Relaxed crystal structures

K4ZnBi2 (R-3m), relaxed in r2SCAN+rVV10:
{"group": "R-3m", "cell": {"a": 6.03, "c": 29.124}, "sites": [["K", "6c", 0, 0, 0.209], ["K", "6c", 0, 0, 0.3788], ["Zn", "3a", 0, 0, 0], ["Bi", "6c", 0, 0, 0.0872]]}
